Relaxed crystal structures

K2NaLuF6 (I4/m), relaxed in HSE06:
{"group": "I4/m", "cell": {"a": 6.109, "c": 8.837}, "sites": [["K", "4d", 0, 0.5, 0.25], ["Na", "2a", 0, 0, 0], ["Lu", "2b", 0, 0, 0.5], ["F", "4e", 0, 0, 0.2589], ["F", "8h", 0.2014, 0.3195, 0]]}

NaTl2LuF6 (I4/m), relaxed in HSE06:
{"group": "I4/m", "cell": {"a": 6.254, "c": 8.933}, "sites": [["Tl", "4d", 0, 0.5, 0.25], ["Na", "2a", 0, 0, 0], ["Lu", "2b", 0, 0, 0.5], ["F", "4e", 0, 0, 0.2606], ["F", "8h", 0.225, 0.2966, 0]]}

NaLu2HF6 (P3), relaxed in HSE06:
{"group": "P3", "cell": {"a": 5.875, "c": 24.325}, "sites": [["Lu", "1b", "1/3", "2/3", 0], ["Lu", "1b", "1/3", "2/3", 0.1426], ["Lu", "1b", "1/3", "2/3", 0.2848], ["Lu", "1b", "1/3", "2/3", 0.4248], ["Lu", "1b", "1/3", "2/3", 0.5726], ["Lu", "1b", "1/3", "2/3", 0.7135], ["Lu", "1b", "1/3", "2/3", 0.8626], ["Lu", "1c", "2/3", "1/3", 0.0751], ["Lu", "1c", "2/3", "1/3", 0.2136], ["Na", "1c", "2/3", "1/3", 0.3568], ["Lu", "1c", "2/3", "1/3", 0.5012], ["Na", "1c", "2/3", "1/3", 0.6437], ["Lu", "1c", "2/3", "1/3", 0.7874], ["Lu", "1c", "2/3", "1/3", 0.9311], ["Na", "1a", 0, 0, 0.3156], ["Na", "1a", 0, 0, 0.464], ["Na", "1a", 0, 0, 0.6122], ["Na", "1a", 0, 0, 0.7639], ["F", "3d", 0.4051, 0.3218, -0.0012], ["F", "3d", 0.5939, 0.6775, 0.0717], ["H", "3d", 0.4294, 0.3324, 0.142], ["F", "3d", 0.5974, 0.6836, 0.2105], ["F", "3d", 0.3897, 0.3196, 0.2797], ["F", "3d", 0.6044, 0.7079, 0.3563], ["F", "3d", 0.3915, 0.3187, 0.4347], ["F", "3d", 0.6034, 0.6895, 0.5011], ["F", "3d", 0.3855, 0.3143, 0.5684], ["F", "3d", 0.6004, 0.701, 0.6453], ["F", "3d", 0.3842, 0.3124, 0.7237], ["F", "3d", 0.6002, 0.6851, 0.7904], ["F", "3d", 0.4026, 0.3164, 0.8598], ["H", "3d", 0.5713, 0.6677, 0.9295]]}

NaLuF4 (P3), relaxed in HSE06:
{"group": "P3", "cell": {"a": 5.941, "c": 6.961}, "sites": [["Lu", "1b", "1/3", "2/3", 0.243], ["Lu", "1b", "1/3", "2/3", 0.7532], ["Na", "1c", "2/3", "1/3", 0.0052], ["Lu", "1c", "2/3", "1/3", 0.5036], ["Na", "1a", 0, 0, 0.4021], ["Na", "1a", 0, 0, 0.8982], ["F", "3d", 0.5979, 0.7004, -0.0009], ["F", "3d", 0.3867, 0.3146, 0.2717], ["F", "3d", 0.5984, 0.6852, 0.5002], ["F", "3d", 0.3831, 0.3117, 0.7314]]}

NaHf2NF6 (C2/m), relaxed in HSE06:
{"group": "C2/m", "cell": {"a": 13.37, "b": 7.789, "c": 11.018, "beta": 124.89}, "sites": [["Hf", "4i", 0.2783, 0, 0.199], ["Hf", "8j", -0.0071, 0.2647, 0.1867], ["Hf", "4h", 0, 0.2432, 0.5], ["Na", "4i", 0.7775, 0, 0.1709], ["Na", "4i", 0.2418, 0, 0.489], ["F", "4i", -0.0041, 0, 0.2283], ["F", "8j", 0.1682, 0.1638, 0.2446], ["F", "4g", 0, 0.3199, 0], ["F", "8j", 0.1625, 0.1581, 0.0004], ["F", "4i", 0.3736, 0, 0.0687], ["N", "8j", 0.8969, 0.2984, 0.2732], ["F", "4i", 0.5957, 0, 0.2618], ["F", "8j", 0.1225, 0.2293, 0.4327], ["F", "4i", 0.3905, 0, 0.454], ["F", "4i", 0.8951, 0, 0.419]]}

NaLu2HF6 (P1), relaxed in HSE06:
{"group": "P1", "cell": {"a": 5.881, "b": 5.881, "c": 24.283, "alpha": 89.99, "beta": 90, "gamma": 120.01}, "sites": [["Lu", "1a", 0.3333, 0.6667, 0.001], ["Lu", "1a", 0.3374, 0.673, 0.1418], ["Lu", "1a", 0.3365, 0.6707, 0.2828], ["Lu", "1a", 0.3378, 0.671, 0.4232], ["Lu", "1a", 0.3377, 0.6709, 0.5712], ["Lu", "1a", 0.3376, 0.6706, 0.7121], ["Lu", "1a", 0.3413, 0.6702, 0.8603], ["Lu", "1a", 0.6667, 0.3365, 0.0716], ["Lu", "1a", 0.6747, 0.3389, 0.2134], ["Na", "1a", 0.6705, 0.3372, 0.3559], ["Lu", "1a", 0.6711, 0.3376, 0.4998], ["Na", "1a", 0.671, 0.3373, 0.6427], ["Lu", "1a", 0.6705, 0.3379, 0.787], ["Lu", "1a", 0.6701, 0.3332, 0.9299], ["Na", "1a", 0.0039, 0.0043, 0.3149], ["Na", "1a", 0.0045, 0.0044, 0.4631], ["Na", "1a", 0.0044, 0.0041, 0.6109], ["Na", "1a", 0.0048, 0.004, 0.7624], ["F", "1a", 0.4097, 0.3225, -0.001], ["F", "1a", 0.6778, 0.0841, -0.0013], ["H", "1a", 0.913, 0.5849, -0.0016], ["H", "1a", 0.5849, 0.6757, 0.069], ["F", "1a", 0.322, 0.9161, 0.0697], ["F", "1a", 0.0843, 0.4089, 0.0693], ["F", "1a", 0.41, 0.3286, 0.1401], ["H", "1a", 0.6757, 0.0942, 0.1398], ["F", "1a", 0.916, 0.5955, 0.1404], ["F", "1a", 0.6, 0.6886, 0.2102], ["F", "1a", 0.3255, 0.9216, 0.21], ["H", "1a", 0.0933, 0.4223, 0.2099], ["F", "1a", 0.3901, 0.3215, 0.2777], ["F", "1a", 0.6895, 0.0789, 0.2784], ["F", "1a", 0.9325, 0.6136, 0.2784], ["F", "1a", 0.6081, 0.711, 0.3545], ["F", "1a", 0.297, 0.9014, 0.3546], ["F", "1a", 0.1077, 0.4006, 0.3548], ["F", "1a", 0.3956, 0.3226, 0.4332], ["F", "1a", 0.6862, 0.0771, 0.4331], ["F", "1a", 0.9316, 0.6134, 0.4332], ["F", "1a", 0.6074, 0.6934, 0.4995], ["F", "1a", 0.3154, 0.9181, 0.4995], ["F", "1a", 0.0906, 0.4014, 0.4995], ["F", "1a", 0.3896, 0.3183, 0.5669], ["F", "1a", 0.6903, 0.0754, 0.5669], ["F", "1a", 0.9332, 0.6188, 0.5669], ["F", "1a", 0.6045, 0.705, 0.6438], ["F", "1a", 0.3034, 0.9033, 0.6439], ["F", "1a", 0.105, 0.4039, 0.6439], ["F", "1a", 0.3897, 0.3173, 0.7225], ["F", "1a", 0.6915, 0.0749, 0.7227], ["F", "1a", 0.9333, 0.6197, 0.7227], ["F", "1a", 0.6044, 0.6892, 0.7894], ["F", "1a", 0.3186, 0.9183, 0.7893], ["F", "1a", 0.0929, 0.4037, 0.7893], ["H", "1a", 0.4201, 0.3259, 0.8577], ["F", "1a", 0.6866, 0.089, 0.8577], ["F", "1a", 0.92, 0.5998, 0.8576], ["F", "1a", 0.5978, 0.6786, 0.9284], ["H", "1a", 0.3312, 0.9124, 0.9279], ["F", "1a", 0.0901, 0.4089, 0.9284]]}
